Relaxed structures: I4/mmm In(101) on P-3m1 SrMg2As2(0001)

7 cells of In(101) on 4 of SrMg2As2(0001), with [3-1-3] along [11-20]; the film is strained by +0.6% and +0.0% in the plane and −0.3% along its normal. The learned potential PET-MAD placed the film on the substrate, for up to three pairs of terminations. DFT then relaxed up to 6 Å on each side of the interface, with the rest of the substrate held and the rest of the film rigid, and the same atoms of each slab alone.

The strained slab of I4/mmm In(101) alone (In35), relaxed in r2SCAN+rVV10:
35
Lattice="8.804 0 0 -4.402 7.6245 0 0 0 24" pbc="T T F"
In 1.691 0.614 6.689
In 7.352 1.705 6.689
In 4.207 2.792 6.689
In 1.063 3.884 6.688
In -2.084 4.972 6.69
In 3.577 6.061 6.69
In 0.434 7.15 6.689
In 3.71 0.858 9.356
In 0.566 1.949 9.356
In 6.225 3.036 9.357
In 3.081 4.126 9.356
In -0.064 5.214 9.356
In -3.208 6.305 9.357
In 2.452 7.393 9.356
In -0.032 0.097 11.988
In 5.628 1.186 11.988
In 2.484 2.275 11.988
In -0.66 3.364 11.988
In 4.999 4.453 11.988
In 1.855 5.543 11.988
In -1.289 6.632 11.988
In 1.84 0.453 14.605
In 7.5 1.542 14.605
In 4.356 2.631 14.605
In 1.212 3.72 14.605
In -1.933 4.81 14.605
In 3.727 5.899 14.605
In 0.583 6.988 14.605
In 3.708 0.817 17.303
In 0.563 1.906 17.303
In 6.223 2.996 17.303
In 3.079 4.085 17.303
In -0.065 5.174 17.303
In -3.21 6.263 17.303
In 2.45 7.352 17.303
